Relaxed surfaces of Ta21O25 (Cmmm)

Miller indices refer to the conventional cell with roughly a = 5.9 Å, b = 17.6 Å, c = 12.4 Å. A slab's termination, or an adsorbate's site, needn't be the most stable one. Unless it was free, the lattice is the bulk crystal's, which may come from another functional.

A (150) slab (100 O and 84 Ta atoms), relaxed in r2SCAN with the first 77 atoms held:
184
Lattice="12.2932 0 0 0 17.0995 0 0 0 26.4937" pbc="T T F"
O 0 7.045 10.99
Ta 2.171 7.045 10.99
O 4.225 7.045 10.99
O 8.068 7.045 10.99
Ta 10.122 7.045 10.99
O 2.034 15.595 10.99
O 10.259 15.595 10.99
Ta 0 5.026 11.505
Ta 4.144 5.033 11.495
Ta 8.149 5.033 11.495
O 0 13.583 11.488
Ta 2.146 13.586 11.514
O 4.191 13.586 11.5
O 8.103 13.586 11.5
Ta 10.147 13.586 11.514
O 0 3.017 11.998
Ta 2.146 3.041 11.989
O 4.191 3.029 11.996
O 8.103 3.029 11.996
Ta 10.147 3.041 11.989
O 2.032 11.571 11.998
O 10.262 11.571 11.998
Ta 0 1.01 12.499
Ta 4.251 1.01 12.499
O 6.147 1.01 12.499
Ta 8.042 1.01 12.499
O 0 9.56 12.499
Ta 2.171 9.56 12.499
O 4.225 9.56 12.499
O 8.068 9.56 12.499
Ta 10.122 9.56 12.499
O 2.032 7.549 13
O 10.262 7.549 13
O 0 16.103 13
Ta 2.146 16.079 13.009
O 4.191 16.091 13.003
O 8.103 16.091 13.003
Ta 10.147 16.079 13.009
O 0 5.537 13.51
Ta 2.146 5.534 13.484
O 4.191 5.534 13.498
O 8.103 5.534 13.498
Ta 10.147 5.534 13.484
Ta 0 14.094 13.493
Ta 4.144 14.087 13.504
Ta 8.149 14.087 13.504
O 2.034 3.525 14.008
O 10.259 3.525 14.008
O 0 12.075 14.008
Ta 2.171 12.075 14.008
O 4.225 12.075 14.008
O 8.068 12.075 14.008
Ta 10.122 12.075 14.008
O 0 1.513 14.505
Ta 2.146 1.516 14.531
O 4.191 1.516 14.517
O 8.103 1.516 14.517
Ta 10.147 1.516 14.531
Ta 0 10.056 14.522
Ta 4.144 10.063 14.512
Ta 8.149 10.063 14.512
O 0 8.047 15.016
Ta 2.146 8.071 15.006
O 4.191 8.059 15.013
O 8.103 8.059 15.013
Ta 10.147 8.071 15.006
O 2.032 16.6 15.015
O 10.262 16.6 15.015
Ta 0 6.04 15.516
Ta 4.251 6.04 15.516
O 6.147 6.04 15.516
Ta 8.042 6.04 15.516
O 0 14.59 15.516
Ta 2.171 14.59 15.516
O 4.225 14.59 15.516
O 8.068 14.59 15.516
Ta 10.122 14.59 15.516
O 0 1.436 6.755
O 4.332 1.404 7.115
O 7.961 1.404 7.115
O 0 12.627 7.29
Ta 1.997 12.371 7.559
Ta 10.296 12.371 7.559
O 3.823 12.846 7.554
O 8.47 12.846 7.554
Ta 0 3.105 7.706
O 1.983 10.472 7.915
O 10.31 10.472 7.915
Ta 2.336 1.758 8.12
Ta 9.957 1.758 8.12
Ta 4.72 3.027 8.137
Ta 7.573 3.027 8.137
Ta 0 0.256 8.432
O 0 8.493 8.449
O 4.05 8.576 8.545
O 8.244 8.576 8.545
Ta 2.1 8.508 8.588
Ta 10.193 8.508 8.588
Ta 4.34 0.122 8.697
Ta 7.954 0.122 8.697
O 0 15.24 8.803
O 2.075 6.482 8.943
O 10.218 6.482 8.943
O 4.174 15.174 8.906
O 8.119 15.174 8.906
Ta 2.122 15.327 8.969
Ta 10.172 15.327 8.969
O 0 4.353 9.405
Ta 0 13.172 9.364
O 4.27 4.375 9.511
O 8.023 4.375 9.511
Ta 2.157 4.559 9.451
Ta 10.136 4.559 9.451
Ta 4.243 13.121 9.464
O 6.147 13.12 9.504
Ta 8.05 13.121 9.464
Ta 2.12 11.052 9.935
Ta 10.174 11.052 9.935
O 2.118 2.511 10.023
O 10.175 2.511 10.023
O 0 11.131 10.025
O 4.175 11.1 9.955
O 8.119 11.1 9.955
Ta 0 9.041 10.425
Ta 4.113 9.057 10.416
Ta 8.181 9.057 10.416
O 0 0.534 10.496
Ta 2.119 0.518 10.54
Ta 10.174 0.518 10.54
O 4.229 0.438 10.609
O 8.064 0.438 10.609
O 0 4.017 15.988
O 4.132 4.033 16.016
O 8.161 4.033 16.016
O 2.031 12.582 16.036
O 10.262 12.582 16.036
Ta 2.093 3.967 16.053
Ta 10.2 3.967 16.053
O 4.242 10.63 16.536
O 8.051 10.63 16.536
O 0 10.679 16.508
Ta 0 2.001 16.577
Ta 4.096 2.035 16.574
Ta 8.197 2.035 16.574
Ta 2.15 10.568 16.59
Ta 10.144 10.568 16.59
O 1.995 8.551 17.065
O 10.298 8.551 17.065
O 0 17.056 17.104
O 4.256 17.073 17.098
O 8.037 17.073 17.098
Ta 2.173 17.065 17.237
Ta 10.12 17.065 17.237
O 3.88 6.535 17.345
O 8.414 6.535 17.345
Ta 0 15.071 17.432
Ta 4.197 15.098 17.353
Ta 8.096 15.098 17.353
O 0 6.595 17.562
Ta 2.009 6.457 17.667
Ta 10.284 6.457 17.667
Ta 2.097 13.17 17.97
Ta 10.197 13.17 17.97
O 1.992 4.551 18.101
O 10.301 4.551 18.101
O 4.051 2.539 18.442
O 8.243 2.539 18.442
Ta 4.205 11.229 18.402
Ta 8.088 11.229 18.402
O 0 13.225 18.397
O 4.143 13.275 18.35
O 8.151 13.275 18.35
O 0 2.531 18.542
Ta 2.111 2.501 18.491
Ta 10.182 2.501 18.491
Ta 0 11.157 18.46
O 6.147 11.238 18.562
O 2.035 0.604 19.018
O 10.258 0.604 19.018
Ta 1.982 9.236 18.972
Ta 10.311 9.236 18.972
O 0 9.331 19.475
O 3.641 9.89 19.689
O 8.653 9.89 19.689

A (120) slab (125 O and 105 Ta atoms), relaxed in r2SCAN with the first 92 atoms held:
230
Lattice="12.2932 0 0 0 21.1448 0 0 0 27.5057" pbc="T T F"
Ta 0 7.309 11.523
Ta 4.144 7.319 11.516
Ta 8.149 7.319 11.516
O 2.032 17.895 11.514
O 10.262 17.895 11.514
O 0 9.354 11.922
Ta 2.171 9.354 11.922
O 4.225 9.354 11.922
O 8.068 9.354 11.922
Ta 10.122 9.354 11.922
O 0 19.926 11.922
Ta 2.171 19.926 11.922
O 4.225 19.926 11.922
O 8.068 19.926 11.922
Ta 10.122 19.926 11.922
O 2.032 0.813 12.33
O 10.262 0.813 12.33
Ta 0 11.398 12.321
Ta 4.144 11.388 12.328
Ta 8.149 11.388 12.328
O 0 2.85 12.73
O 4.191 2.848 12.743
O 8.103 2.848 12.743
O 0 13.426 12.736
Ta 2.146 13.4 12.734
O 4.191 13.414 12.733
O 8.103 13.414 12.733
Ta 10.147 13.4 12.734
Ta 2.146 2.842 12.755
Ta 10.147 2.842 12.755
O 2.034 4.881 13.142
O 10.259 4.881 13.142
Ta 0 15.454 13.142
Ta 4.251 15.454 13.142
O 6.147 15.454 13.142
Ta 8.042 15.454 13.142
Ta 2.146 6.921 13.529
O 4.191 6.915 13.542
O 8.103 6.915 13.542
Ta 10.147 6.921 13.529
O 0 17.481 13.549
O 0 6.912 13.554
Ta 2.146 17.507 13.551
O 4.191 17.493 13.551
O 8.103 17.493 13.551
Ta 10.147 17.507 13.551
O 2.032 8.949 13.954
O 10.262 8.949 13.954
Ta 0 19.509 13.963
Ta 4.144 19.519 13.956
Ta 8.149 19.519 13.956
O 0 0.408 14.362
Ta 2.171 0.408 14.362
O 4.225 0.408 14.362
O 8.068 0.408 14.362
Ta 10.122 0.408 14.362
O 0 10.981 14.362
Ta 2.171 10.981 14.362
O 4.225 10.981 14.362
O 8.068 10.981 14.362
Ta 10.122 10.981 14.362
Ta 4.144 2.443 14.768
Ta 8.149 2.443 14.768
Ta 0 2.453 14.761
O 2.032 13.012 14.77
O 10.262 13.012 14.77
O 0 4.48 15.176
Ta 2.146 4.454 15.174
O 4.191 4.468 15.173
O 8.103 4.468 15.173
Ta 10.147 4.454 15.174
O 0 15.049 15.17
Ta 2.146 15.041 15.195
O 4.191 15.047 15.183
O 8.103 15.047 15.183
Ta 10.147 15.041 15.195
Ta 0 6.508 15.582
Ta 4.251 6.508 15.582
O 6.147 6.508 15.582
Ta 8.042 6.508 15.582
O 2.034 17.081 15.582
O 10.259 17.081 15.582
O 0 8.536 15.989
O 4.191 8.548 15.991
O 8.103 8.548 15.991
Ta 2.146 8.562 15.991
Ta 10.147 8.562 15.991
O 0 19.112 15.994
Ta 2.146 19.12 15.969
O 4.191 19.114 15.982
O 8.103 19.114 15.982
Ta 10.147 19.12 15.969
O 2.072 18.807 7.476
O 10.221 18.807 7.476
O 0 14.631 7.643
O 6.147 12.309 7.753
O 0 20.772 7.842
Ta 2.106 20.74 7.92
Ta 10.187 20.74 7.92
O 4.069 20.806 7.955
O 8.224 20.806 7.955
O 2.015 1.676 8.238
O 10.278 1.676 8.238
O 4.042 14.809 8.39
O 8.252 14.809 8.39
Ta 0 12.771 8.453
O 0 3.711 8.567
Ta 2.044 14.424 8.747
Ta 10.249 14.424 8.747
Ta 1.999 3.646 8.752
Ta 10.294 3.646 8.752
O 3.934 3.654 8.882
O 8.359 3.654 8.882
Ta 4.886 13.103 8.991
Ta 7.407 13.103 8.991
O 2.014 5.716 9.065
O 10.279 5.716 9.065
Ta 0 16.095 9.134
Ta 2.14 18.338 9.31
Ta 10.154 18.338 9.31
Ta 4.735 16.419 9.397
Ta 7.558 16.419 9.397
O 0 18.204 9.417
O 4.281 18.313 9.443
O 8.012 18.313 9.443
O 0 7.773 9.494
Ta 2.103 7.707 9.579
O 4.035 7.709 9.611
O 8.259 7.709 9.611
Ta 10.191 7.707 9.579
Ta 0 20.295 9.829
Ta 4.103 20.383 9.821
Ta 8.19 20.383 9.821
O 2.084 9.789 9.87
O 10.21 9.789 9.87
Ta 2.099 1.205 10.234
Ta 10.194 1.205 10.234
Ta 2.15 11.75 10.248
Ta 10.143 11.75 10.248
O 0 11.809 10.221
O 4.146 1.226 10.341
O 8.147 1.226 10.341
O 4.231 11.826 10.321
O 8.063 11.826 10.321
O 0 1.198 10.361
Ta 0 3.269 10.654
Ta 4.286 3.26 10.703
Ta 8.007 3.26 10.703
O 2.264 13.861 10.696
O 10.029 13.861 10.696
O 6.147 3.206 10.809
Ta 2.117 5.35 11.071
Ta 10.176 5.35 11.071
O 0 15.93 11.15
Ta 2.103 15.883 11.145
Ta 10.19 15.883 11.145
O 0 5.263 11.18
O 4.166 5.278 11.164
O 8.127 5.278 11.164
O 4.229 15.92 11.184
O 8.064 15.92 11.184
Ta 0 10.544 16.433
Ta 4.147 10.58 16.418
Ta 8.146 10.58 16.418
O 1.995 21.133 16.413
O 10.298 21.133 16.413
O 0 1.994 16.824
O 4.283 2.013 16.787
O 8.01 2.013 16.787
O 0 12.623 16.76
O 4.182 12.641 16.829
O 8.111 12.641 16.829
Ta 2.129 12.654 16.83
Ta 10.164 12.654 16.83
Ta 2.143 1.996 16.851
Ta 10.15 1.996 16.851
O 1.979 4.031 17.212
O 10.314 4.031 17.212
Ta 0 14.638 17.299
Ta 4.08 14.654 17.284
Ta 8.214 14.654 17.284
O 0 5.982 17.572
Ta 2.118 16.703 17.567
Ta 10.175 16.703 17.567
O 4.206 6.016 17.653
O 8.088 6.016 17.653
Ta 2.11 6.07 17.712
Ta 10.183 6.07 17.712
O 0 16.701 17.726
O 4.172 16.728 17.717
O 8.121 16.728 17.717
Ta 4.222 18.733 17.875
Ta 8.071 18.733 17.875
Ta 0 18.727 17.954
O 2.039 8.115 18.062
O 10.255 8.115 18.062
O 6.147 18.733 18.175
O 4.022 10.202 18.318
O 8.271 10.202 18.318
O 0 10.117 18.444
Ta 2.103 20.734 18.398
Ta 10.19 20.734 18.398
Ta 2.103 10.186 18.452
Ta 10.19 10.186 18.452
Ta 4.167 1.613 18.656
Ta 8.126 1.613 18.656
O 4.122 20.694 18.738
O 8.171 20.694 18.738
Ta 0 1.55 18.8
O 0 20.622 18.802
O 1.999 12.15 18.877
O 10.294 12.15 18.877
Ta 2.099 3.559 19.188
Ta 10.194 3.559 19.188
Ta 2.071 14.087 19.188
Ta 10.223 14.087 19.188
O 3.963 14.333 19.24
O 8.33 14.333 19.24
O 0 14.296 19.392
Ta 4.02 5.485 19.533
Ta 8.274 5.485 19.533
O 4.166 3.428 19.593
O 8.127 3.428 19.593
O 0 3.494 19.632
Ta 0 5.59 19.572
Ta 1.933 7.529 20.019
Ta 10.36 7.529 20.019
O 3.626 6.949 20.74
O 8.667 6.949 20.74
O 0 7.432 20.667

A (241) slab (125 O and 105 Ta atoms), relaxed in r2SCAN with the first 99 atoms held:
230
Lattice="15.3979 0 0 -3.114 17.2107 0 0 0 28.4892" pbc="T T F"
Ta 4.458 0.797 11.846
Ta 2.512 12.191 11.824
Ta 1.96 15.109 11.833
Ta 3.849 3.743 11.877
Ta 11.211 6.49 11.854
Ta 3.391 6.569 11.863
Ta 9.991 12.349 11.877
O 10.602 1.92 12.227
O 9.489 7.709 12.247
O 1.344 10.519 12.237
O 9.998 4.849 12.255
O 2.209 4.914 12.277
O 8.987 10.569 12.25
O 8.351 13.519 12.277
O 0.232 16.31 12.253
Ta 8.964 3.082 12.613
Ta 0.194 8.852 12.643
Ta -0.297 11.673 12.634
Ta 1.647 0.344 12.669
Ta 1.156 3.166 12.66
Ta 7.784 8.935 12.689
Ta -0.882 14.614 12.651
O -0.859 7.104 13.025
O 6.75 7.168 13.047
O 5.283 15.709 13.025
O 7.761 1.448 13.052
O 0.006 1.498 13.066
O 7.259 4.309 13.055
O 6.146 10.097 13.075
O -1.996 12.918 13.05
Ta 13.357 5.448 13.439
Ta 5.537 5.528 13.449
Ta 12.899 8.274 13.425
Ta 3.643 16.879 13.425
Ta 12.29 11.221 13.457
Ta 11.674 14.119 13.47
Ta 11.122 17.037 13.479
O 5.024 0.906 13.848
O 12.723 0.906 13.848
O 12.281 3.727 13.828
O 4.517 3.763 13.844
O 11.166 9.511 13.848
O 3.023 12.326 13.837
O 3.91 6.696 13.859
O 2.416 15.259 13.852
O 10.05 15.295 13.868
Ta 11.21 1.986 14.217
Ta 10.657 4.903 14.226
Ta 10.041 7.802 14.239
Ta 1.396 13.495 14.247
Ta 3.29 2.143 14.271
Ta 9.432 10.748 14.271
Ta 8.975 13.574 14.257
O 10.041 0.314 14.63
O 2.286 0.364 14.643
O 8.929 6.105 14.646
O 0.787 8.925 14.621
O 0.184 11.854 14.649
O -0.326 14.714 14.641
O 1.651 3.313 14.671
O 7.793 11.919 14.671
Ta 8.4 1.468 15.027
Ta 7.815 4.408 15.045
Ta -0.851 10.087 15.006
Ta 5.777 15.857 15.036
Ta 7.23 7.349 15.062
Ta 6.74 10.171 15.053
Ta -2.031 15.941 15.083
O 6.702 2.712 15.443
O 13.98 5.503 15.419
O 13.345 8.453 15.446
O 12.843 11.314 15.449
O 4.724 14.109 15.419
O 12.333 14.173 15.441
O 5.59 8.503 15.459
O 11.73 17.102 15.468
Ta 5.59 1.015 15.85
Ta 12.341 6.674 15.819
Ta 3.542 12.453 15.833
Ta 11.12 12.533 15.842
Ta 3.085 15.279 15.819
Ta 4.973 3.914 15.863
Ta 4.421 6.831 15.872
O 11.721 2.12 16.23
O 11.113 5.053 16.246
O 2.908 7.911 16.241
O 10.607 7.911 16.241
O 2.467 10.732 16.221
O 10.101 10.768 16.237
O 1.351 16.516 16.241
O 3.349 5.09 16.262
O 9.494 13.701 16.253
Ta 10.094 3.289 16.64
Ta 2.274 3.369 16.65
Ta 1.395 8.991 16.61
Ta 0.843 11.908 16.62
Ta 0.226 14.807 16.633
Ta 2.732 0.543 16.664
Ta 8.874 9.148 16.664
O 1.648 13.207 6.845
O -2.036 16.463 7.23
O -0.163 10.26 7.919
Ta 0.937 14.764 7.923
Ta 1.082 11.874 8.035
Ta -0.217 17.11 7.988
O 13.826 4.252 8.31
O 8.831 4.56 8.269
O 9.397 1.765 8.371
Ta -1.603 14.758 8.502
Ta 7.854 2.898 8.709
Ta -1.566 11.632 8.716
O 11.98 12.632 8.678
Ta 0.243 0.119 8.763
Ta -1.159 8.726 8.814
O 13.233 6.932 8.851
O 6.625 1.234 9.018
O 6.096 4.115 9.012
O 13.759 1.221 9.144
O 4.12 15.641 9.193
Ta 14.659 2.903 9.263
Ta 2.567 16.726 9.397
Ta 11.618 7.991 9.508
O 9.885 9.244 9.487
Ta 11.143 10.917 9.499
Ta 10.534 13.841 9.528
Ta 12.484 5.048 9.609
Ta 4.381 5.155 9.569
O 8.767 14.999 9.61
O 3.782 0.636 9.711
O 3.325 3.5 9.833
O 11.233 3.541 9.8
O 1.868 11.96 9.819
Ta 9.911 16.645 9.75
O 3.003 6.433 9.891
O 1.465 14.943 9.874
Ta 9.547 4.778 10.013
Ta 9.971 1.837 10.218
Ta 2.168 1.913 10.241
Ta 0.243 13.285 10.184
Ta 8.399 10.538 10.314
Ta 8.847 7.673 10.355
O 6.701 11.669 10.362
Ta 7.873 13.344 10.43
O 7.81 5.942 10.572
O -0.347 8.682 10.568
O -1.404 14.579 10.597
O 8.936 0.132 10.676
O 0.958 0.272 10.712
O 0.475 3.185 10.724
O -1.029 11.691 10.67
Ta 7.27 1.324 11.008
Ta 6.694 4.213 10.99
Ta 13.36 9.89 10.98
Ta 12.259 15.703 10.961
Ta 6.111 7.094 11.139
Ta 4.713 15.636 11.054
Ta 5.607 10.004 11.224
O 4.077 11.101 11.349
O 4.498 8.332 11.384
O 12.186 8.251 11.44
O 11.673 11.079 11.45
O 3.588 13.909 11.447
O 11.258 13.925 11.412
O 5.564 2.508 11.481
O 12.912 5.332 11.461
O 10.506 16.772 11.547
O 1.095 1.714 17.029
O 8.402 4.548 16.996
O 0.174 7.345 17.036
O 7.881 7.365 17.043
O 7.235 10.301 17.026
O -0.909 13.112 16.963
O 6.46 15.983 16.959
O 8.874 1.629 17.078
Ta 6.688 5.73 17.487
Ta -1.47 8.488 17.473
Ta -1.961 11.433 17.476
Ta -2.588 14.35 17.506
Ta 4.607 17.063 17.468
Ta -3.062 17.177 17.498
Ta -0.953 5.7 17.551
O 3.988 12.6 17.734
O 6.166 1.095 17.829
O 12.259 9.741 17.774
O 11.151 15.507 17.824
O 5.65 3.931 17.861
O 4.994 6.918 17.856
O 3.563 15.436 17.867
O 13.416 3.919 17.971
Ta 12.184 2.368 18.083
Ta 2.451 13.712 18.116
Ta 11.74 5.143 18.163
Ta 4.382 2.244 18.265
Ta 11.221 8.028 18.315
Ta 10.59 10.955 18.3
Ta 10.056 13.811 18.343
Ta 7.559 16.336 18.446
O 2.891 3.411 18.516
O 1.571 9.28 18.483
O 8.924 12.094 18.59
O 0.8 14.924 18.608
O 3.394 0.561 18.653
O 10.075 6.293 18.75
O 1.306 12.104 18.651
Ta 8.919 4.6 18.911
Ta -0.918 16.103 18.942
Ta 9.467 1.892 18.966
Ta 0.146 10.505 18.982
O 8.396 14.855 19.018
O 11.274 0.862 19.129
Ta 7.943 10.375 19.088
Ta 8.381 7.555 19.216
O 0.652 0.026 19.33
O -1.94 14.397 19.446
O -0.567 5.833 19.475
O 6.679 8.745 19.52
O -0.914 8.773 19.46
O -1.434 11.578 19.497
Ta 5.737 7.003 19.648
Ta 6.344 4.143 19.747
Ta 13.459 7.161 19.778
Ta 12.217 12.767 19.754
O 8.029 2.975 19.899
O 10.705 13.853 20.187
O 11.76 8.14 20.325
O 11.259 11.033 20.257
Ta 10.024 9.417 20.592
O 5.416 5.454 20.791
O 8.464 10.528 20.945
O 9.071 7.733 20.981
